Relaxed structures from a DFT study of these cases:
- the reaction O-H* + MoO2Cl2 → O-MoOCl2(OH)* at a full inhibitor layer of bis(dimethylamino)dimethylsilane (bound by SiMe2(NMe2)2 + H* → SiC4H12N* + C2H7N; 3.1 per nm²), less one molecule per cell, on amorphous Ta2O5 with 4.7 OH per nm²
- the reaction O-H* + MoO2Cl2 → O-MoO2Cl* + HCl at a full inhibitor layer of bis(dimethylamino)dimethylsilane (bound by SiMe2(NMe2)2 + H* → SiC4H12N* + C2H7N; 3.1 per nm²), less one molecule per cell, on amorphous Ta2O5 with 4.7 OH per nm²
- the reaction O-[C4H12NSi]* + MoO2Cl2 → O-MoO2Cl* + [C4H12NSi]Cl at a full inhibitor layer of bis(dimethylamino)dimethylsilane (bound by SiMe2(NMe2)2 + H* → SiC4H12N* + C2H7N; 3.1 per nm²), less one molecule per cell, on amorphous Ta2O5 with 4.7 OH per nm²
- the reaction O-[C4H12NSi]* + MoO2Cl2 → O-MoOCl2(O[C4H12NSi])* at a full inhibitor layer of bis(dimethylamino)dimethylsilane (bound by SiMe2(NMe2)2 + H* → SiC4H12N* + C2H7N; 3.1 per nm²) on amorphous Ta2O5 with 4.7 OH per nm²
- MoO2Cl2 adsorbed on a full inhibitor layer of bis(dimethylamino)dimethylsilane (bound by SiMe2(NMe2)2 + H* → SiC4H12N* + C2H7N; 3.1 per nm²), less one molecule per cell, on amorphous Ta2O5 with 4.7 OH per nm²
- the reaction O-H* + MoO2Cl2 → O-MoO2Cl* + HCl at a full inhibitor layer of bis(dimethylamino)dimethylsilane (bound by SiMe2(NMe2)2 + H* → SiC4H12N* + C2H7N; 3.1 per nm²) on amorphous Ta2O5 with 4.7 OH per nm²
- MoO2Cl2 adsorbed on a full inhibitor layer of bis(dimethylamino)dimethylsilane (bound by SiMe2(NMe2)2 + H* → SiC4H12N* + C2H7N; 3.1 per nm²) on amorphous Ta2O5 with 4.7 OH per nm²

They can include metastable forms and reference structures, such as a clean host or a free molecule. Learned potentials proposed many of the starting structures, and made any amorphous part.

A slab (C16Cl2H56MoN4O68Si4Ta24), relaxed in r2SCAN+rVV10 with the first 49 atoms held:
175
Lattice="11.1278 0 0 -0.443 11.4116 0 0 0 32.5" pbc="T T F"
H 3.724 9.519 6
H 2.882 7.387 6.176
O 2.842 9.295 6.318
O 2.924 6.495 6.567
H 0.595 9.244 6.573
H 1.854 0.684 7.546
O 0.745 9.534 7.479
H 6.773 5.905 7.679
O 9.882 7.999 7.74
O 7.698 6.181 7.752
O 4.599 10.291 7.785
O 2.536 0.328 8.125
O 4.84 5.154 8.054
Ta 2.679 9.712 8.248
Ta 3.183 6.081 8.387
O 7.596 0.341 8.471
O 9.711 10.951 8.577
H 5.228 4.593 8.747
O 1.61 5.16 8.701
O 10.525 2.332 8.774
O 10.202 5.142 8.752
Ta 9.133 6.652 8.841
O 3.209 7.957 8.753
Ta 5.841 0.005 9.033
O 1.934 2.64 8.963
Ta 10.502 9.309 9.037
O 4.866 1.625 9.154
Ta 9.224 1.087 9.33
Ta 0.371 3.85 9.551
O 7.918 2.576 9.663
O 1.227 9.525 9.707
Ta 3.028 1.444 9.814
O 8.508 8.423 9.819
O 3.427 10.754 9.916
O -0.254 7.551 10.129
O 3.652 5.793 10.381
O 8.093 5.995 10.474
O 5.946 4.169 10.618
O 5.814 10.594 10.649
Ta 7.89 4.029 10.814
O 9.86 3.814 10.904
O 9.649 0.663 11.041
O 5.704 8.032 10.97
O 10.435 9.963 11.014
O 1.763 1.004 11.234
O 3.557 2.826 11.165
O 1.224 3.877 11.188
Ta 7.494 7.897 11.373
O 2.809 8.551 11.393
Ta 0.813 8.467 11.538
Ta 4.331 4.614 11.551
Ta 4.385 9.499 11.616
Ta 0.217 0.011 12.224
O 1.296 6.776 12.42
O 7.729 9.393 12.458
O 3.784 11.184 12.512
O -0.044 2.035 12.555
O 8.014 3.541 12.594
Ta 1.957 2.711 12.719
O 1.014 10.011 12.703
O 5.386 5.547 12.848
O 10.295 8.093 12.772
Ta 10.056 3.608 12.977
O 2.934 4.602 12.97
O 10.012 5.447 12.962
O 7.738 6.805 12.973
O 4.789 8.94 13.352
O 3.556 2.273 13.684
O 9.693 11.098 13.688
O 1.611 0.871 13.775
O 0.806 3.909 13.861
Ta 1.755 5.883 13.977
Ta 3.471 0.343 14.074
Ta 9.655 6.997 14.1
Ta 8.172 10.156 14.185
O 6.703 11.28 14.209
Ta 6.53 5.928 14.291
O 3.026 7.078 14.52
O 9.409 3.165 14.735
O 8.595 8.427 14.919
O 0.16 6.589 14.958
O 2.903 10.047 14.992
O 8.34 5.641 15.139
O 6.268 4.221 15.153
Ta 4.145 8.605 15.234
O 5.661 7.166 15.261
O 4.843 0.783 15.405
H -0.038 9.701 15.527
H 0.003 1.173 15.833
Ta 7.948 3.644 15.822
O 2.297 4.866 15.875
H 1.775 4.075 16.049
O 5.488 9.723 16.014
Ta 6.458 0.159 16.101
O 7.383 1.923 16.175
O 8.123 10.758 16.199
C -0.321 9.62 16.58
H 2.624 5.242 16.784
H 10.534 8.586 16.792
C 10.741 1.11 16.853
H -0.165 5.181 16.897
H 5.047 5.82 16.888
H 10.021 1.916 16.984
O 3.509 8.06 16.955
H 0.591 9.838 17.147
Si 9.514 10.856 17.117
H 3.41 1.853 17.287
H 4.662 4.161 17.357
H 0.444 1.273 17.544
H 2.896 0.195 17.59
O 8.303 4.158 17.605
H 0.201 3.617 17.669
C 4.723 5.193 17.713
C -0.085 4.653 17.854
O 5.98 0.311 17.96
C 3.241 1.114 18.076
H 8.826 7.028 18.06
N 3.407 5.646 18.184
H 7.259 9.602 18.302
H 0.707 5.133 18.423
Si 3.332 7.403 18.423
H 5.477 5.242 18.51
H 0.87 7.369 18.472
H 2.448 1.482 18.73
Si 9.4 4.773 18.668
N 9.038 10.634 18.753
Si 4.823 0.835 19.018
C 8.874 6.504 19.021
H 5.689 7.704 19.026
H 1.515 8.904 19.026
H 9.692 1.894 19.086
H 7.978 2.329 19.113
H 5.824 3.128 19.109
H 2.86 3.834 19.131
C 1.652 7.824 19.085
C 7.879 9.864 19.158
C 3.031 4.884 19.38
H 7.877 6.55 19.462
C 4.736 7.934 19.511
H -0.258 11.365 19.487
C 8.898 2.314 19.692
H 9.567 7.038 19.669
H 8.175 8.937 19.663
H 4.698 9.018 19.657
C 5.446 2.393 19.819
H 2.124 5.288 19.827
C 10.039 10.729 19.798
O 0.639 2.512 19.946
H 7.253 10.432 19.854
H 2.031 10.839 19.874
N 9.277 3.692 20.141
H 3.818 4.926 20.144
H 1.503 7.528 20.124
H 10.446 9.742 20.072
N 4.066 11.141 20.306
H 4.639 2.846 20.399
H 6.244 2.154 20.521
H 7.268 4.284 20.547
H 4.718 7.447 20.49
H 8.766 1.684 20.572
C 2.721 10.779 20.712
H 9.62 11.173 20.71
C 8.224 4.19 21.067
H 2.698 9.751 21.095
H 5.987 11.367 21.142
Mo 0.134 3.331 21.339
C 4.983 11.052 21.428
H 2.785 0.025 21.51
H 8.51 5.156 21.475
Cl -0.031 5.658 21.573
H 5.055 10.018 21.79
H 8.106 3.476 21.883
H 5.101 0.267 22.272
O 10.32 2.312 22.295
Cl 2.129 3.375 22.498

A slab (C16Cl2H56MoN4O68Si4Ta24), relaxed in r2SCAN+rVV10 with the first 49 atoms held:
175
Lattice="11.1278 0 0 -0.443 11.4116 0 0 0 32.5" pbc="T T F"
H 3.724 9.519 6
H 2.882 7.387 6.176
O 2.842 9.295 6.318
O 2.924 6.495 6.567
H 0.595 9.244 6.573
H 1.854 0.684 7.546
O 0.745 9.534 7.479
H 6.773 5.905 7.679
O 9.882 7.999 7.74
O 7.698 6.181 7.752
O 4.599 10.291 7.785
O 2.536 0.328 8.125
O 4.84 5.154 8.054
Ta 2.679 9.712 8.248
Ta 3.183 6.081 8.387
O 7.596 0.341 8.471
O 9.711 10.951 8.577
H 5.228 4.593 8.747
O 1.61 5.16 8.701
O 10.525 2.332 8.774
O 10.202 5.142 8.752
Ta 9.133 6.652 8.841
O 3.209 7.957 8.753
Ta 5.841 0.005 9.033
O 1.934 2.64 8.963
Ta 10.502 9.309 9.037
O 4.866 1.625 9.154
Ta 9.224 1.087 9.33
Ta 0.371 3.85 9.551
O 7.918 2.576 9.663
O 1.227 9.525 9.707
Ta 3.028 1.444 9.814
O 8.508 8.423 9.819
O 3.427 10.754 9.916
O -0.254 7.551 10.129
O 3.652 5.793 10.381
O 8.093 5.995 10.474
O 5.946 4.169 10.618
O 5.814 10.594 10.649
Ta 7.89 4.029 10.814
O 9.86 3.814 10.904
O 9.649 0.663 11.041
O 5.704 8.032 10.97
O 10.435 9.963 11.014
O 1.763 1.004 11.234
O 3.557 2.826 11.165
O 1.224 3.877 11.188
Ta 7.494 7.897 11.373
O 2.809 8.551 11.393
Ta 4.333 4.613 11.548
Ta 0.816 8.466 11.535
Ta 4.384 9.507 11.616
Ta 0.223 0.008 12.224
O 1.289 6.749 12.386
O 7.738 9.392 12.454
O 3.79 11.212 12.514
O -0.047 2.03 12.555
O 8.009 3.54 12.591
Ta 1.945 2.712 12.722
O 1.018 10.006 12.699
O 5.394 5.535 12.849
O 10.314 8.092 12.79
Ta 10.057 3.61 12.974
O 2.942 4.61 12.972
O 9.992 5.452 12.957
O 7.74 6.811 12.977
O 4.796 8.965 13.349
O 9.705 11.092 13.691
O 1.625 0.867 13.754
O 3.523 2.318 13.763
O 0.797 3.925 13.824
Ta 1.756 5.899 13.957
Ta 3.49 0.362 14.086
Ta 9.662 6.99 14.106
Ta 8.182 10.152 14.185
O 6.724 11.287 14.21
Ta 6.533 5.927 14.291
O 2.982 7.161 14.467
O 9.41 3.163 14.729
O 8.595 8.417 14.917
O 0.176 6.554 14.963
O 2.909 10.079 15.009
O 8.342 5.643 15.141
O 6.273 4.224 15.164
O 5.635 7.16 15.244
Ta 4.141 8.619 15.232
O 4.876 0.8 15.405
H -0.035 9.657 15.514
H 3.079 4.043 15.558
H 0.043 1.126 15.814
Ta 7.963 3.648 15.827
O 2.516 4.798 15.782
O 5.496 9.727 16.006
Ta 6.484 0.158 16.109
O 7.4 1.927 16.189
O 8.137 10.748 16.201
C -0.313 9.583 16.57
H 2.809 5.17 16.688
C 10.776 1.076 16.833
H -0.085 5.133 16.836
H 10.541 8.552 16.792
H 10.065 1.891 16.95
O 3.524 8.045 16.945
H 5.229 5.867 17.001
H 0.605 9.802 17.129
Si 9.536 10.834 17.111
H 3.431 1.827 17.331
H 4.857 4.188 17.426
H 0.481 1.245 17.521
H 2.951 0.16 17.623
H 0.282 3.573 17.576
O 8.354 4.166 17.598
C -0.005 4.601 17.79
C 4.865 5.219 17.794
O 6.011 0.295 17.967
H 8.965 7.024 18.042
C 3.28 1.08 18.116
N 3.513 5.629 18.188
H 0.803 5.067 18.347
H 7.282 9.591 18.307
Si 3.378 7.382 18.418
H 0.919 7.29 18.465
Si 9.499 4.751 18.633
H 5.568 5.269 18.638
H 2.48 1.432 18.771
N 9.068 10.614 18.75
Si 4.869 0.815 19.048
C 9 6.49 18.998
H 5.731 7.733 19.01
H 1.527 8.844 19.006
H 9.758 1.874 19.053
H 8.047 2.326 19.083
H 5.891 3.098 19.119
H 2.957 3.802 19.099
C 1.689 7.768 19.075
C 7.912 9.843 19.16
C 3.098 4.854 19.361
H 7.999 6.543 19.43
C 4.775 7.956 19.492
H -0.215 11.328 19.467
H 4.727 9.04 19.632
C 8.968 2.3 19.661
H 9.693 7.011 19.657
H 8.21 8.91 19.653
C 5.513 2.37 19.835
H 2.164 5.237 19.767
C 10.077 10.702 19.788
O 0.705 2.474 19.917
H 7.293 10.406 19.868
H 2.107 10.766 19.881
N 9.361 3.674 20.11
H 1.544 7.477 20.116
H 10.475 9.712 20.063
H 3.847 4.906 20.162
N 4.126 11.126 20.341
H 4.717 2.834 20.423
H 8.831 1.67 20.539
H 6.318 2.128 20.528
H 7.355 4.282 20.505
H 4.766 7.475 20.475
C 2.794 10.7 20.723
H 9.67 11.155 20.701
C 8.309 4.182 21.029
H 2.805 9.659 21.068
H 6.035 11.392 21.193
Mo 0.208 3.289 21.314
H 8.6 5.147 21.437
C 5.042 11.031 21.462
H 2.387 11.315 21.54
Cl 0.059 5.613 21.573
H 8.182 3.471 21.847
H 5.151 9.988 21.788
H 5.134 0.204 22.325
O 10.384 2.272 22.263
Cl 2.206 3.307 22.469

A slab (C16H56N4O66Si4Ta24), relaxed in r2SCAN+rVV10 with the first 49 atoms held:
170
Lattice="11.1278 0 0 -0.443 11.4116 0 0 0 30" pbc="T T F"
H 3.724 9.519 6
H 2.882 7.387 6.176
O 2.842 9.295 6.318
O 2.924 6.495 6.567
H 0.595 9.244 6.573
H 1.854 0.684 7.546
O 0.745 9.534 7.479
H 6.773 5.905 7.679
O 9.882 7.999 7.74
O 7.698 6.181 7.752
O 4.599 10.291 7.785
O 2.536 0.328 8.125
O 4.84 5.154 8.054
Ta 2.679 9.712 8.248
Ta 3.183 6.081 8.387
O 7.596 0.341 8.471
O 9.711 10.951 8.577
H 5.228 4.593 8.747
O 1.61 5.16 8.701
O 10.525 2.332 8.774
O 10.202 5.142 8.752
Ta 9.133 6.652 8.841
O 3.209 7.957 8.753
Ta 5.841 0.005 9.033
O 1.934 2.64 8.963
Ta 10.502 9.309 9.037
O 4.866 1.625 9.154
Ta 9.224 1.087 9.33
Ta 0.371 3.85 9.551
O 7.918 2.576 9.663
O 1.227 9.525 9.707
Ta 3.028 1.444 9.814
O 8.508 8.423 9.819
O 3.427 10.754 9.916
O -0.254 7.551 10.129
O 3.652 5.793 10.381
O 8.093 5.995 10.474
O 5.946 4.169 10.618
O 5.814 10.594 10.649
Ta 7.89 4.029 10.814
O 9.86 3.814 10.904
O 9.649 0.663 11.041
O 5.704 8.032 10.97
O 10.435 9.963 11.014
O 1.763 1.004 11.234
O 3.557 2.826 11.165
O 1.224 3.877 11.188
Ta 7.494 7.897 11.373
O 2.809 8.551 11.393
Ta 4.334 4.613 11.547
Ta 0.816 8.468 11.533
Ta 4.385 9.504 11.619
Ta 0.221 0.01 12.222
O 1.291 6.744 12.375
O -0.046 2.032 12.547
O 7.75 9.388 12.463
O 3.788 11.201 12.515
O 8.005 3.54 12.591
Ta 1.946 2.712 12.721
O 1.018 10.009 12.698
O 10.313 8.088 12.782
O 9.997 5.449 12.948
O 5.387 5.533 12.856
Ta 10.056 3.605 12.971
O 2.94 4.601 12.969
O 7.73 6.816 12.982
O 4.788 8.95 13.353
O 3.532 2.303 13.741
O 9.705 11.101 13.694
O 1.613 0.872 13.761
O 0.794 3.925 13.828
Ta 1.747 5.893 13.945
Ta 3.472 0.351 14.08
Ta 9.661 6.982 14.096
Ta 8.196 10.146 14.192
O 6.717 11.259 14.197
Ta 6.517 5.928 14.307
O 2.977 7.148 14.459
O 9.411 3.139 14.717
O 8.623 8.42 14.934
O 0.178 6.561 14.954
O 2.889 10.063 14.995
O 8.338 5.626 15.116
O 6.244 4.245 15.2
Ta 4.119 8.607 15.231
O 5.616 7.146 15.278
O 4.839 0.783 15.415
H 3.298 4.143 15.479
H 0.004 9.986 15.612
O 2.607 4.767 15.743
Ta 7.953 3.628 15.812
O 5.479 9.707 15.999
Ta 6.468 0.14 16.08
H 10.741 1.521 16.125
O 7.355 1.916 16.147
O 8.115 10.761 16.208
H -0.123 4.428 16.452
H 2.854 5.169 16.636
C -0.305 9.795 16.645
H 10.611 8.732 16.75
O 3.462 8.061 16.949
C 10.553 1.224 17.161
H 5.28 5.894 17.22
H 9.013 7.104 17.205
Si 9.435 10.904 17.222
H 0.573 10.012 17.264
H 3.627 2.108 17.479
C 0.041 4.651 17.508
H 0.706 5.514 17.542
H 9.862 1.94 17.609
O 8.402 4.127 17.555
H 4.841 4.221 17.596
H 0.381 1.293 17.688
H 3.12 0.456 17.767
O 6.063 0.246 17.948
H 0.577 3.799 17.927
C 4.832 5.248 17.975
N 3.453 5.677 18.248
C 8.996 6.768 18.244
H 7.266 9.358 18.244
C 3.499 1.356 18.262
Si 9.57 5.015 18.372
Si 3.318 7.432 18.434
H 0.847 7.416 18.53
H 7.957 6.851 18.569
H 6.465 3.044 18.838
H 9.596 7.462 18.835
N 8.883 10.567 18.814
H 5.458 5.272 18.878
H 2.735 1.706 18.96
Si 5.127 0.971 19.095
H 2.928 3.83 19.102
H 5.673 7.745 19.07
C 1.648 7.829 19.145
C 7.749 9.735 19.146
H 1.51 8.912 19.161
C 2.903 4.891 19.356
C 4.714 8.051 19.494
H 4.719 9.143 19.535
H 1.869 5.167 19.555
H 10.939 0.174 19.694
C 6.125 2.432 19.674
H 10.909 2.903 19.704
H 6.996 10.296 19.71
H 8.05 8.875 19.759
H 2.351 10.933 19.895
N 9.659 4.564 20.026
C 9.677 10.917 19.968
H 7.029 2.082 20.18
H 1.524 7.464 20.167
H 3.486 5.024 20.28
H 5.573 3.065 20.374
C 10.203 3.285 20.441
H 4.659 7.665 20.516
H 10.116 10.028 20.451
N 4.318 11.405 20.467
H 9.418 2.526 20.575
H 9.514 0.02 20.727
H 8.378 6.083 20.714
C 3.008 10.863 20.76
C 8.749 5.105 21.019
H 3.072 9.805 21.043
H 7.884 4.447 21.189
H 6.639 0.267 21.378
H 10.732 3.386 21.397
C 5.224 11.23 21.584
H 2.529 11.396 21.595
H 5.389 10.165 21.797
H 9.266 5.227 21.978
H 5.268 0.282 22.498

A slab (C16H56N4O66Si4Ta24), relaxed in r2SCAN+rVV10 with the first 49 atoms held:
170
Lattice="11.1278 0 0 -0.443 11.4116 0 0 0 30" pbc="T T F"
H 3.724 9.519 6
H 2.882 7.387 6.176
O 2.842 9.295 6.318
O 2.924 6.495 6.567
H 0.595 9.244 6.573
H 1.854 0.684 7.546
O 0.745 9.534 7.479
H 6.773 5.905 7.679
O 9.882 7.999 7.74
O 7.698 6.181 7.752
O 4.599 10.291 7.785
O 2.536 0.328 8.125
O 4.84 5.154 8.054
Ta 2.679 9.712 8.248
Ta 3.183 6.081 8.387
O 7.596 0.341 8.471
O 9.711 10.951 8.577
H 5.228 4.593 8.747
O 1.61 5.16 8.701
O 10.525 2.332 8.774
O 10.202 5.142 8.752
Ta 9.133 6.652 8.841
O 3.209 7.957 8.753
Ta 5.841 0.005 9.033
O 1.934 2.64 8.963
Ta 10.502 9.309 9.037
O 4.866 1.625 9.154
Ta 9.224 1.087 9.33
Ta 0.371 3.85 9.551
O 7.918 2.576 9.663
O 1.227 9.525 9.707
Ta 3.028 1.444 9.814
O 8.508 8.423 9.819
O 3.427 10.754 9.916
O -0.254 7.551 10.129
O 3.652 5.793 10.381
O 8.093 5.995 10.474
O 5.946 4.169 10.618
O 5.814 10.594 10.649
Ta 7.89 4.029 10.814
O 9.86 3.814 10.904
O 9.649 0.663 11.041
O 5.704 8.032 10.97
O 10.435 9.963 11.014
O 1.763 1.004 11.234
O 3.557 2.826 11.165
O 1.224 3.877 11.188
Ta 7.494 7.897 11.373
O 2.809 8.551 11.393
Ta 0.814 8.47 11.535
Ta 4.333 4.615 11.551
Ta 4.386 9.496 11.618
Ta 0.214 0.015 12.224
O 1.3 6.773 12.41
O -0.045 2.038 12.544
O 7.74 9.388 12.467
O 3.78 11.175 12.511
O 8.012 3.542 12.595
Ta 1.956 2.71 12.717
O 1.016 10.016 12.701
O 5.379 5.556 12.846
O 10.298 8.09 12.768
Ta 10.054 3.604 12.978
O 2.933 4.595 12.967
O 10.022 5.445 12.952
O 7.732 6.81 12.976
O 4.78 8.927 13.356
O 3.551 2.256 13.675
O 9.69 11.105 13.691
O 1.591 0.872 13.779
O 0.807 3.907 13.867
Ta 1.748 5.877 13.965
Ta 3.445 0.325 14.067
Ta 9.657 6.988 14.09
Ta 8.183 10.148 14.194
O 6.696 11.252 14.194
Ta 6.514 5.928 14.301
O 3.021 7.067 14.517
O 9.415 3.146 14.729
O 8.622 8.426 14.934
O 0.163 6.587 14.953
O 2.88 10.027 14.98
O 8.334 5.624 15.111
O 6.241 4.235 15.166
Ta 4.125 8.592 15.234
O 5.644 7.154 15.29
O 4.801 0.762 15.407
H -0.025 10.036 15.62
Ta 7.931 3.625 15.8
O 2.369 4.851 15.853
O 5.469 9.703 16.007
Ta 6.437 0.141 16.068
O 7.341 1.908 16.123
H 1.837 4.073 16.057
H 10.689 1.545 16.174
O 8.09 10.761 16.212
H 10.875 4.609 16.561
H 2.657 5.264 16.744
H 10.598 8.757 16.734
C -0.327 9.824 16.65
O 3.458 8.08 16.965
H 5.129 5.92 17.131
C 10.495 1.236 17.205
H 8.905 7.116 17.197
Si 9.396 10.905 17.237
H 0.55 10.039 17.27
H 3.592 2.129 17.396
H 4.689 4.249 17.49
O 8.299 4.134 17.562
C -0.101 4.699 17.639
H 3.061 0.483 17.691
H 0.315 1.305 17.747
H 9.789 1.936 17.655
H 0.603 5.515 17.792
O 6.018 0.277 17.935
C 4.715 5.264 17.895
H 0.356 3.774 17.994
C 3.437 1.387 18.183
N 3.354 5.703 18.247
C 8.839 6.808 18.243
H 7.187 9.384 18.258
Si 9.391 5.056 18.435
H 0.779 7.532 18.425
Si 3.249 7.462 18.444
H 7.789 6.916 18.523
H 6.362 3.096 18.807
H 5.381 5.269 18.767
H 9.427 7.507 18.84
N 8.843 10.541 18.823
H 2.666 1.748 18.866
Si 5.05 1.007 19.05
H 2.861 3.855 19.12
C 1.561 7.879 19.102
H 5.584 7.709 19.178
H 1.458 8.962 19.174
C 7.671 9.766 19.157
C 2.861 4.915 19.38
C 6.018 2.483 19.639
H 1.844 5.202 19.643
C 4.618 8.047 19.558
H 4.651 9.14 19.584
H 10.915 0.122 19.708
H 6.932 10.37 19.694
H 10.667 2.958 19.836
H 7.929 8.912 19.798
H 2.255 10.992 19.838
C 9.614 10.917 19.985
N 9.409 4.625 20.094
H 1.374 7.464 20.095
H 6.917 2.148 20.163
H 5.444 3.109 20.327
H 3.499 5.036 20.268
N 4.665 0.036 20.422
H 9.998 10.036 20.524
C 9.952 3.361 20.553
H 4.509 7.679 20.582
H 9.452 0.084 20.699
H 9.169 2.603 20.702
H 8.102 6.155 20.705
C 2.902 10.928 20.711
C 8.473 5.189 21.049
H 2.95 9.873 21.012
H 7.609 4.531 21.22
H 6.534 0.31 21.349
H 2.864 0.068 21.533
H 10.47 3.492 21.512
C 5.112 11.289 21.553
H 5.264 10.227 21.792
H 8.967 5.346 22.016
H 5.152 0.366 22.452

A slab (C16H56N4O66Si4Ta24), relaxed in r2SCAN+rVV10 with the first 49 atoms held:
170
Lattice="11.1278 0 0 -0.443 11.4116 0 0 0 30" pbc="T T F"
H 3.724 9.519 6
H 2.882 7.387 6.176
O 2.842 9.295 6.318
O 2.924 6.495 6.567
H 0.595 9.244 6.573
H 1.854 0.684 7.546
O 0.745 9.534 7.479
H 6.773 5.905 7.679
O 9.882 7.999 7.74
O 7.698 6.181 7.752
O 4.599 10.291 7.785
O 2.536 0.328 8.125
O 4.84 5.154 8.054
Ta 2.679 9.712 8.248
Ta 3.183 6.081 8.387
O 7.596 0.341 8.471
O 9.711 10.951 8.577
H 5.228 4.593 8.747
O 1.61 5.16 8.701
O 10.525 2.332 8.774
O 10.202 5.142 8.752
Ta 9.133 6.652 8.841
O 3.209 7.957 8.753
Ta 5.841 0.005 9.033
O 1.934 2.64 8.963
Ta 10.502 9.309 9.037
O 4.866 1.625 9.154
Ta 9.224 1.087 9.33
Ta 0.371 3.85 9.551
O 7.918 2.576 9.663
O 1.227 9.525 9.707
Ta 3.028 1.444 9.814
O 8.508 8.423 9.819
O 3.427 10.754 9.916
O -0.254 7.551 10.129
O 3.652 5.793 10.381
O 8.093 5.995 10.474
O 5.946 4.169 10.618
O 5.814 10.594 10.649
Ta 7.89 4.029 10.814
O 9.86 3.814 10.904
O 9.649 0.663 11.041
O 5.704 8.032 10.97
O 10.435 9.963 11.014
O 1.763 1.004 11.234
O 3.557 2.826 11.165
O 1.224 3.877 11.188
Ta 7.494 7.897 11.373
O 2.809 8.551 11.393
Ta 4.331 4.618 11.546
Ta 0.806 8.392 11.577
Ta 4.383 9.492 11.613
Ta -0.2 11.395 12.194
O 7.735 9.404 12.439
O -0.03 2.036 12.545
O 1.263 6.788 12.478
O 3.792 11.202 12.54
O 7.989 3.513 12.587
Ta 1.91 2.761 12.702
O 10.208 8.091 12.733
O 1.008 9.996 12.726
O 5.378 5.474 12.891
Ta 10.02 3.587 12.984
O 2.937 4.566 12.988
O 9.954 5.423 12.991
O 7.681 6.804 12.984
O 4.814 8.961 13.347
O 1.716 0.938 13.741
O 9.727 11.124 13.679
O 0.772 3.919 13.803
O 3.56 2.334 13.882
Ta 3.48 0.23 14.138
Ta 1.769 5.834 14.147
Ta 9.636 7.002 14.097
H 4.216 2.947 14.241
Ta 8.212 10.161 14.151
O 6.743 11.288 14.167
Ta 6.528 5.895 14.328
O 3.081 7.121 14.404
O 9.409 3.123 14.737
O 0.138 6.684 14.941
O 8.595 8.443 14.928
O 2.873 9.992 14.994
O 6.26 4.197 15.209
O 8.324 5.622 15.151
Ta 4.168 8.531 15.22
O 5.651 7.12 15.317
O 4.859 0.751 15.398
H 0.005 9.997 15.459
O 2.146 5.051 15.838
Ta 7.979 3.62 15.864
O 5.527 9.686 15.954
Ta 6.518 0.105 16.063
O 7.361 1.909 16.149
H 10.679 1.608 16.214
O 8.146 10.793 16.166
C -0.253 9.832 16.508
H 10.688 8.764 16.64
H 2.393 5.389 16.733
O 3.479 8.074 16.937
H 4.797 5.739 16.966
H 0.648 10.074 17.083
C 10.543 1.233 17.233
Si 9.487 10.898 17.158
H 10.12 6.511 17.443
H 4.214 4.158 17.489
O 8.453 4.06 17.608
H 0.39 1.28 17.724
H 3.453 1.663 17.733
H 0.126 5.196 17.659
H 9.854 1.895 17.761
C 4.428 5.179 17.823
O 6.14 0.186 17.93
H 7.659 8.934 17.888
C 10.52 5.814 18.184
N 3.207 5.799 18.343
H 3.073 0.062 18.36
Si 3.332 7.546 18.468
C 3.501 1.033 18.626
H 6.126 3.109 18.581
H 5.218 5.134 18.582
H 0.947 8.197 18.601
N 8.963 10.361 18.714
H 5.741 7.753 18.831
H 9.043 8.239 18.765
C 8.312 9.063 18.755
Si 9.14 4.83 18.925
H -0.089 6.394 18.946
H 7.379 6.495 18.863
H 0.4 3.38 19.099
Si 5.28 0.86 19.156
H 2.608 4.013 19.255
C 1.818 8.284 19.25
H 2.869 1.492 19.39
C 4.856 8.035 19.401
H 2.008 9.35 19.409
C 6.093 2.498 19.483
C 2.741 5.067 19.513
H 4.892 9.12 19.536
C 7.776 5.852 19.648
H 10.871 0.046 19.743
H 7.697 8.97 19.655
H 7.126 2.331 19.794
H 1.781 5.452 19.856
C 9.84 10.545 19.855
C -0.086 3.144 20.045
H 6.953 5.231 20.006
H 10.544 9.707 19.982
H 10.961 2.054 20.116
N 9.738 3.766 20.125
H 1.578 7.852 20.224
H 5.583 3.064 20.268
H 7.021 11.172 20.34
H 3.456 5.11 20.351
H 4.92 7.556 20.383
H 8.113 6.489 20.468
N 4.937 11.258 20.539
H 9.262 10.63 20.784
H 0.566 3.481 20.863
H 2.894 11.159 20.983
C 6.248 10.983 21.09
C 9.061 3.438 21.363
H 8.087 3.92 21.419
H 6.329 9.928 21.386
C 3.857 10.928 21.437
H 8.909 2.354 21.462
H 3.862 9.856 21.679
H 6.907 0.183 21.981
H 9.653 3.764 22.23
H 4.369 0.065 22.388
